Relaxed structures: P21/c La2SiO5(100) on R-3c AlF3(11-20)

2 cells of La2SiO5(100) on 3 of AlF3(11-20), with [001] along [2-201]; the film is strained by +2.2% and −3.6% in the plane and +1.0% along its normal. The learned potential PET-MAD placed the film on the substrate, for up to three pairs of terminations. DFT then relaxed up to 6 Å on each side of the interface, with the rest of the substrate held and the rest of the film rigid, and the same atoms of each slab alone.

The interface (48 Al, 144 F, 48 La, 120 O and 24 Si atoms), relaxed in r2SCAN+rVV10:
384
Lattice="0.3954 6.9142 0 -14.9908 0 0 0 0 60.48" pbc="T T F"
F -11.761 2.94 7.397
F -6.764 2.94 7.397
F -1.768 2.94 7.397
F -13.379 0.502 7.575
F -8.382 0.502 7.575
F -3.385 0.502 7.575
F -12.165 5.192 8.436
F -7.168 5.192 8.436
F -2.171 5.192 8.436
Al -12.541 0.018 8.912
Al -7.545 0.018 8.912
Al -2.548 0.018 8.912
Al -12.262 3.441 8.875
Al -7.265 3.441 8.875
Al -2.268 3.441 8.875
F -12.345 1.727 9.518
F -7.348 1.727 9.518
F -2.352 1.727 9.518
F -13.81 3.756 9.694
F -8.813 3.756 9.694
F -3.816 3.756 9.694
F -10.566 6.61 9.697
F -5.569 6.61 9.697
F -0.572 6.61 9.697
F -11.225 3.814 10.254
F -6.228 3.814 10.254
F -1.231 3.814 10.254
F -13.134 6.534 10.317
F -8.137 6.534 10.317
F -3.14 6.534 10.317
F -14.876 1.722 10.757
F -9.879 1.722 10.757
F -4.882 1.722 10.757
Al -10.017 0.002 11.226
Al -5.02 0.002 11.226
Al -0.023 0.002 11.226
Al -14.769 3.446 11.217
Al -9.772 3.446 11.217
Al -4.775 3.446 11.217
F -9.705 5.179 11.69
F -4.708 5.179 11.69
F 0.289 5.179 11.69
F -11.507 0.338 12.158
F -6.509 0.338 12.158
F -1.513 0.338 12.158
F -13.283 3.12 12.159
F -8.286 3.12 12.159
F -3.289 3.12 12.159
F -13.999 0.34 12.687
F -9.002 0.34 12.687
F -4.005 0.34 12.687
F -10.8 3.111 12.667
F -5.803 3.111 12.667
F -0.806 3.111 12.667
F -12.196 5.186 13.143
F -7.199 5.186 13.143
F -2.202 5.186 13.143
Al -12.492 0 13.628
Al -7.495 0 13.628
Al -2.498 0 13.628
Al -12.295 3.457 13.628
Al -7.298 3.457 13.628
Al -2.301 3.457 13.628
F -12.393 1.729 14.112
F -7.397 1.729 14.112
F -2.4 1.729 14.112
F -13.776 3.806 14.584
F -8.779 3.806 14.584
F -3.782 3.806 14.584
F -10.615 6.565 14.584
F -5.618 6.565 14.584
F -0.621 6.565 14.584
F -11.278 3.806 15.069
F -6.281 3.806 15.069
F -1.284 3.806 15.069
F -13.114 6.565 15.069
F -8.117 6.565 15.069
F -3.12 6.565 15.069
F -9.895 1.729 15.541
F -4.898 1.729 15.541
F 0.099 1.729 15.541
Al -9.994 0 16.025
Al -4.997 0 16.025
Al 0 0 16.025
Al -9.796 3.457 16.025
Al -4.799 3.457 16.025
Al 0.198 3.457 16.025
F -9.697 5.186 16.51
F -4.7 5.186 16.51
F 0.297 5.186 16.51
F -11.476 0.349 16.982
F -6.479 0.349 16.982
F -1.482 0.349 16.982
F -13.311 3.108 16.982
F -8.314 3.108 16.982
F -3.317 3.108 16.982
F -13.974 0.349 17.466
F -8.977 0.349 17.466
F -3.98 0.349 17.466
F -10.813 3.108 17.466
F -5.816 3.108 17.466
F -0.819 3.108 17.466
F -12.196 5.186 17.938
F -7.199 5.186 17.938
F -2.202 5.186 17.938
Al -12.492 0 18.423
Al -7.495 0 18.423
Al -2.498 0 18.423
Al -12.295 3.457 18.423
Al -7.298 3.457 18.423
Al -2.301 3.457 18.423
F -12.393 1.729 18.907
F -7.397 1.729 18.907
F -2.4 1.729 18.907
F -13.776 3.806 19.379
F -8.779 3.806 19.379
F -3.782 3.806 19.379
F -10.615 6.565 19.379
F -5.618 6.565 19.379
F -0.621 6.565 19.379
F -11.278 3.806 19.864
F -6.281 3.806 19.864
F -1.284 3.806 19.864
F -13.114 6.565 19.864
F -8.117 6.565 19.864
F -3.12 6.565 19.864
F -9.895 1.729 20.336
F -4.898 1.729 20.336
F 0.099 1.729 20.336
Al -9.994 0 20.821
Al -4.997 0 20.821
Al 0 0 20.821
Al -9.796 3.457 20.821
Al -4.799 3.457 20.821
Al 0.198 3.457 20.821
F -14.638 5.18 21.307
F -9.767 5.19 21.308
F -4.718 5.19 21.304
F -6.489 0.401 21.733
F -13.289 3.042 21.748
F -11.497 0.344 21.758
F -1.508 0.302 21.778
F -3.322 3.097 21.754
F -8.264 3.218 21.763
F -13.992 0.322 22.296
F -8.957 0.255 22.293
F -4.036 0.386 22.278
F -10.781 3.064 22.284
F -5.765 3.072 22.284
F -0.842 3.2 22.278
F -12.214 5.112 22.735
F -6.971 5.23 22.841
F -2.333 5.216 22.776
Al -12.281 3.364 23.166
Al -12.107 6.853 23.161
Al -2.637 0.021 23.295
Al -7.333 0.074 23.262
Al -7.149 3.504 23.287
Al -2.455 3.488 23.253
F -12.364 1.645 23.681
F -2.354 1.748 23.682
F -7.541 1.806 23.671
F -0.637 6.434 24.025
F -8.754 3.924 24.058
F -10.642 6.436 24.119
F -5.904 0.072 24.237
F -13.726 3.68 24.154
F -3.853 3.829 24.238
F -1.343 3.789 24.649
F -11.349 3.665 24.713
F -13.016 6.503 24.712
F -7.965 6.505 24.707
F -9.951 1.635 24.831
F -6.32 3.714 24.851
F -3.071 6.764 24.855
F -14.749 1.609 24.968
Al -9.734 3.345 25.33
Al 0.107 3.353 25.423
Al -9.503 6.792 25.37
Al 0.357 6.754 25.361
F -4.655 2.002 25.687
F -14.569 5.054 25.938
F -9.781 5.067 25.972
F -4.942 5.502 26.037
Al -4.744 3.74 26.142
Al -5.053 0.328 26.152
F -1.029 0.261 26.642
F -6.718 0.733 26.599
F -8.934 2.893 26.735
F -3.056 3.918 26.652
F -9.984 0.356 26.953
F -0.14 2.901 27.021
O -4.335 0.387 27.774
O -5.468 3.623 27.758
O -7.316 5.417 28.607
O -12.698 0.713 28.686
La -8.131 0.797 28.659
O -12.11 4.088 28.68
La -1.703 4.289 28.677
La -9.757 4.292 28.805
O -14.473 5.423 28.773
La -0.079 0.856 28.87
O -2.48 2.099 28.9
Si -6.378 4.138 28.986
Si -3.464 0.813 29.066
O -10.242 2.033 29.093
O -7.515 2.99 29.356
Si -13.494 4.31 29.44
O -1.982 6.519 29.373
Si -11.33 0.889 29.489
O -9.906 6.505 29.539
O -14.593 3.07 29.614
O -4.25 0.928 30.532
O -5.625 4.357 30.463
O -7.837 0.688 30.985
O -2.001 4.214 31.011
O -13.191 4.589 31.049
O -0.314 0.763 31.147
O -11.649 1.053 31.11
O -9.526 4.218 31.129
La -7.665 2.974 31.81
La -1.888 6.47 31.834
La -0.169 3.045 32.002
La -3.941 3.224 31.978
La -9.376 6.468 31.971
La -5.577 6.681 32.029
La -11.437 3.278 32.161
La -13.061 6.747 32.216
O -5.778 2.01 32.907
O -3.81 5.466 32.916
O -9.483 1.777 33.096
O -2.082 1.755 33.066
O -13.342 2.106 33.096
O -7.524 5.232 33.072
O -0.138 5.294 33.109
O -11.238 5.535 33.09
O -11.037 3.184 34.575
O -3.541 3.184 34.575
O -13.526 6.66 34.611
O -6.031 6.66 34.611
Si -9.941 1.971 34.656
Si -2.446 1.971 34.656
Si -14.664 5.468 34.666
Si -7.168 5.468 34.666
O -10.855 0.741 35.247
O -3.359 0.741 35.247
O -13.844 4.201 35.266
O -6.348 4.201 35.266
La -13.127 1.906 35.454
La -5.632 1.906 35.454
La -11.465 5.346 35.46
La -3.97 5.346 35.46
O -8.703 2.256 35.631
O -1.208 2.256 35.631
O -8.429 5.679 35.639
O -0.933 5.679 35.639
O -12.527 0.061 37.252
O -5.032 0.061 37.252
O -12.255 3.487 37.263
O -4.759 3.487 37.263
La -9.493 0.392 37.432
La -1.998 0.392 37.432
La -7.825 3.83 37.439
La -0.329 3.83 37.439
O -14.608 1.536 37.624
O -7.113 1.536 37.624
O -10.099 5.001 37.646
O -2.603 5.001 37.646
Si -13.788 0.269 38.226
Si -6.293 0.269 38.226
Si -11.013 3.77 38.235
Si -3.518 3.77 38.235
O -9.917 2.557 38.314
O -2.422 2.557 38.314
O -14.529 5.99 38.284
O -7.033 5.99 38.284
O -13.391 0.481 39.806
O -5.895 0.481 39.806
O -11.427 3.961 39.811
O -3.931 3.961 39.811
O -9.699 0.198 39.884
O -2.204 0.198 39.884
O -7.661 3.69 39.877
O -0.166 3.69 39.877
La -9.564 2.457 40.771
La -2.069 2.457 40.771
La -7.487 5.91 40.772
La 0.009 5.91 40.772
La -13.303 2.752 41.003
La -5.807 2.752 41.003
La -11.225 6.201 41.001
La -3.729 6.201 41.001
O -11.485 1.55 41.887
O -3.99 1.55 41.887
O -13.128 4.971 41.896
O -5.633 4.971 41.896
O -7.793 1.265 41.967
O -0.298 1.265 41.967
O -9.359 4.699 41.962
O -1.863 4.699 41.962
Si -14.892 1.474 43.547
Si -7.397 1.474 43.547
O -13.754 2.667 43.492
O -6.259 2.667 43.492
Si -9.774 4.892 43.537
Si -2.279 4.892 43.537
O -10.87 6.105 43.456
O -3.374 6.105 43.456
O -14.072 0.207 44.147
O -6.577 0.207 44.147
O -10.688 3.662 44.128
O -3.192 3.662 44.128
La -11.694 1.353 44.341
La -4.198 1.353 44.341
La -12.96 4.827 44.335
La -5.465 4.827 44.335
O -8.657 1.685 44.52
O -1.162 1.685 44.52
O -8.536 5.176 44.512
O -1.04 5.176 44.512
O -12.36 2.982 46.133
O -4.865 2.982 46.133
O -12.088 6.408 46.144
O -4.592 6.408 46.144
La -9.326 3.313 46.313
La -1.831 3.313 46.313
La -7.658 6.751 46.32
La -0.162 6.751 46.32
O -10.327 1.007 46.527
O -2.832 1.007 46.527
O -14.441 4.457 46.505
O -6.946 4.457 46.505
Si -13.621 3.19 47.107
Si -6.126 3.19 47.107
Si -10.846 6.691 47.117
Si -3.351 6.691 47.117
O -14.757 1.996 47.165
O -7.262 1.996 47.165
O -9.75 5.478 47.195
O -2.255 5.478 47.195
O -13.184 3.384 48.666
O -5.689 3.384 48.666
O -11.276 6.907 48.678
O -3.78 6.907 48.678
O -9.55 3.116 48.767
O -2.055 3.116 48.767
O -7.456 6.597 48.75
O 0.039 6.597 48.75
La -7.757 1.918 49.626
La -0.261 1.918 49.626
La -9.308 5.383 49.657
La -1.812 5.383 49.657
La -11.438 2.189 49.939
La -3.943 2.189 49.939
La -13.105 5.656 49.888
La -5.609 5.656 49.888
O -13.407 1.049 50.812
O -5.912 1.049 50.812
O -7.409 4.124 50.764
O 0.086 4.124 50.764
O -11.229 4.527 50.786
O -3.734 4.527 50.786
O -9.721 0.617 50.85
O -2.225 0.617 50.85
O -10.939 2.239 52.402
O -3.444 2.239 52.402
Si -14.691 4.406 52.404
Si -7.196 4.406 52.404
O -13.627 5.676 52.367
O -6.132 5.676 52.367
Si -9.989 0.885 52.488
Si -2.493 0.885 52.488
O -8.695 4.639 52.934
O -1.2 4.639 52.934
La -13.643 0.997 53.07
La -6.148 0.997 53.07
O -8.53 1.08 53.129
O -1.035 1.08 53.129
O -13.773 3.271 53.122
O -6.277 3.271 53.122
La -11.014 4.465 53.055
La -3.518 4.465 53.055
O -10.697 6.754 53.117
O -3.201 6.754 53.117

The strained slab of P21/c La2SiO5(100) alone (48 La, 120 O and 24 Si atoms), relaxed in r2SCAN+rVV10:
192
Lattice="0.3954 6.9142 0 -14.9908 0 0 0 0 38.4" pbc="T T F"
O -12.658 0.693 6.929
O -5.162 0.694 6.929
O -10.075 1.885 6.941
O -2.579 1.885 6.941
O -14.512 5.395 6.942
O -7.016 5.395 6.942
La -7.53 0.762 7.026
La -0.035 0.762 7.026
O -12.087 4.027 7.11
O -4.592 4.027 7.11
La -9.749 4.184 7.055
La -2.253 4.184 7.054
Si -11.2 0.864 7.583
Si -3.705 0.864 7.583
O -14.672 3.006 7.699
O -7.177 3.006 7.699
Si -13.58 4.264 7.661
Si -6.085 4.264 7.661
O -9.861 6.416 7.675
O -2.365 6.416 7.675
O -11.46 1.142 9.22
O -3.965 1.142 9.22
O -7.775 0.716 9.287
O -0.28 0.715 9.287
O -9.549 4.146 9.317
O -2.054 4.147 9.317
O -13.366 4.543 9.301
O -5.87 4.543 9.301
La -9.348 6.48 10.136
La -1.853 6.48 10.136
La -7.675 3.015 10.192
La -0.18 3.015 10.192
La -11.47 3.282 10.432
La -3.975 3.282 10.432
La -13.034 6.742 10.463
La -5.539 6.742 10.463
O -13.334 2.067 11.326
O -5.839 2.067 11.326
O -11.227 5.552 11.308
O -3.731 5.552 11.308
O -9.513 1.759 11.399
O -2.017 1.759 11.399
O -7.599 5.283 11.412
O -0.104 5.283 11.412
O -11.032 3.192 12.888
O -3.537 3.192 12.888
O -13.521 6.668 12.924
O -6.026 6.668 12.924
Si -9.937 1.979 12.969
Si -2.441 1.979 12.969
Si -14.659 5.476 12.979
Si -7.164 5.476 12.979
O -10.85 0.749 13.56
O -3.355 0.749 13.56
O -13.839 4.208 13.579
O -6.344 4.208 13.579
La -13.123 1.914 13.767
La -5.627 1.914 13.767
La -11.461 5.354 13.774
La -3.965 5.354 13.774
O -8.698 2.263 13.944
O -1.203 2.263 13.944
O -8.424 5.686 13.952
O -0.929 5.686 13.952
O -12.523 0.069 15.565
O -5.027 0.069 15.565
O -12.25 3.495 15.576
O -4.755 3.495 15.576
La -9.489 0.4 15.745
La -1.993 0.4 15.745
La -7.82 3.838 15.752
La -0.325 3.838 15.752
O -14.604 1.544 15.937
O -7.108 1.544 15.937
O -10.094 5.008 15.96
O -2.599 5.008 15.96
Si -13.784 0.277 16.539
Si -6.288 0.277 16.539
Si -11.009 3.778 16.549
Si -3.514 3.778 16.549
O -9.913 2.564 16.627
O -2.417 2.564 16.627
O -14.524 5.998 16.597
O -7.029 5.998 16.597
O -13.386 0.489 18.119
O -5.891 0.489 18.119
O -11.422 3.969 18.124
O -3.927 3.969 18.124
O -9.694 0.205 18.197
O -2.199 0.205 18.197
O -7.657 3.697 18.19
O -0.161 3.697 18.19
La -9.56 2.465 19.085
La -2.064 2.465 19.085
La -7.482 5.918 19.085
La 0.013 5.918 19.085
La -13.298 2.76 19.316
La -5.803 2.76 19.316
La -11.22 6.208 19.314
La -3.725 6.208 19.314
O -11.481 1.558 20.2
O -3.985 1.558 20.2
O -13.124 4.979 20.21
O -5.628 4.979 20.21
O -7.789 1.273 20.28
O -0.293 1.273 20.28
O -9.354 4.706 20.276
O -1.859 4.706 20.276
O -13.75 2.675 21.805
O -6.255 2.675 21.805
Si -9.77 4.9 21.85
Si -2.275 4.9 21.85
O -10.865 6.113 21.769
O -3.37 6.113 21.769
Si -14.888 1.482 21.86
Si -7.392 1.482 21.86
O -10.683 3.67 22.441
O -3.188 3.67 22.441
O -14.068 0.215 22.46
O -6.572 0.215 22.46
La -12.956 4.835 22.648
La -5.46 4.835 22.648
La -11.689 1.36 22.655
La -4.194 1.36 22.655
O -8.652 1.693 22.833
O -1.157 1.693 22.833
O -8.531 5.184 22.825
O -1.036 5.184 22.825
O -12.356 2.989 24.446
O -4.86 2.989 24.446
O -12.083 6.415 24.457
O -4.588 6.415 24.457
La -9.322 3.321 24.626
La -1.826 3.321 24.626
La -7.653 6.759 24.634
La -0.158 6.759 24.634
O -10.323 1.015 24.84
O -2.827 1.015 24.84
O -14.437 4.465 24.818
O -6.941 4.465 24.818
Si -13.617 3.198 25.42
Si -6.121 3.198 25.42
Si -10.842 6.699 25.43
Si -3.346 6.699 25.43
O -14.753 2.004 25.478
O -7.257 2.004 25.478
O -9.746 5.485 25.508
O -2.251 5.485 25.508
O -11.667 0.001 26.991
O -4.171 0.001 26.991
O -13.18 3.392 26.979
O -5.684 3.392 26.979
O -9.545 3.123 27.08
O -2.05 3.123 27.08
O -7.452 6.605 27.063
O 0.044 6.605 27.063
La -7.752 1.926 27.939
La -0.257 1.926 27.939
La -9.303 5.39 27.97
La -1.808 5.39 27.97
La -13.1 5.664 28.201
La -5.605 5.664 28.201
La -11.433 2.196 28.252
La -3.938 2.196 28.252
O -13.403 1.057 29.125
O -5.907 1.057 29.125
O -7.405 4.132 29.077
O 0.091 4.132 29.077
O -11.225 4.534 29.099
O -3.729 4.534 29.099
O -9.716 0.625 29.163
O -2.221 0.625 29.163
O -10.935 2.247 30.715
O -3.44 2.247 30.715
Si -14.687 4.414 30.717
Si -7.191 4.414 30.717
O -13.623 5.684 30.68
O -6.127 5.684 30.68
Si -9.984 0.893 30.801
Si -2.489 0.893 30.801
O -8.69 4.647 31.247
O -1.195 4.647 31.247
La -13.639 1.004 31.383
La -6.144 1.004 31.383
O -8.525 1.087 31.442
O -1.03 1.087 31.442
O -13.768 3.278 31.435
O -6.273 3.278 31.435
La -11.009 4.473 31.368
La -3.514 4.473 31.368
O -10.692 6.762 31.43
O -3.197 6.762 31.43
